Relaxed crystal structures

VS (Pmmn), relaxed in r2SCAN+rVV10:
{"group": "Pmmn", "origin": 2, "cell": {"a": 3.649, "b": 4.938, "c": 3.481}, "sites": [["V", "2a", 0.25, 0.25, 0.1857], ["S", "2b", 0.25, 0.75, 0.3022]]}

VS (C2/m), relaxed in r2SCAN+rVV10:
{"group": "C2/m", "cell": {"a": 5.887, "b": 3.655, "c": 23.6, "beta": 92.3}, "sites": [["V", "2a", 0, 0, 0], ["V", "2c", 0, 0, 0.5], ["V", "4i", 0.0192, 0, 0.1222], ["V", "4i", 0.3268, 0, 0.6258], ["V", "4i", 0.3468, 0, 0.2484], ["S", "4i", 0.0099, 0, 0.3113], ["S", "4i", 0.3172, 0, 0.8145], ["S", "4i", 0.3366, 0, 0.4371], ["S", "4i", 0.3529, 0, 0.0614]]}

VS (P2/c), relaxed in r2SCAN+rVV10:
{"group": "P2/c", "cell": {"a": 11.851, "b": 3.472, "c": 6.139, "beta": 98.89}, "sites": [["V", "2e", 0, 0.2838, 0.25], ["V", "4g", 0.2472, 0.2944, 0.3254], ["V", "2f", 0.5, 0.6908, 0.25], ["S", "4g", 0.1241, 0.7798, 0.1164], ["S", "4g", 0.3741, 0.793, 0.5369]]}

VS (P42/mcm), relaxed in r2SCAN+rVV10:
{"group": "P4_2/mcm", "cell": {"a": 5.045, "c": 5.027}, "sites": [["V", "4i", 0.2354, 0.2354, 0], ["S", "4j", 0.2629, 0.2629, 0.5]]}

VS (Pmmn), relaxed in PBEsol:
{"group": "Pmmn", "origin": 2, "cell": {"a": 3.062, "b": 4.387, "c": 3.944}, "sites": [["V", "2a", 0.25, 0.25, 0.1261], ["S", "2b", 0.25, 0.75, 0.3191]]}

VS (P1), relaxed in r2SCAN+rVV10:
{"group": "P1", "cell": {"a": 3.217, "b": 5.649, "c": 5.996, "alpha": 115.35, "beta": 102.69, "gamma": 90.15}, "sites": [["V", "1a", 0, 0, 0], ["V", "1a", 0.102, 0.6606, 0.248], ["V", "1a", 0.8791, 0.4117, 0.7032], ["S", "1a", 0.3572, 0.7086, 0.6709], ["S", "1a", 0.4972, 0.3378, 0.981], ["S", "1a", 0.6379, 0.0105, 0.3247]]}
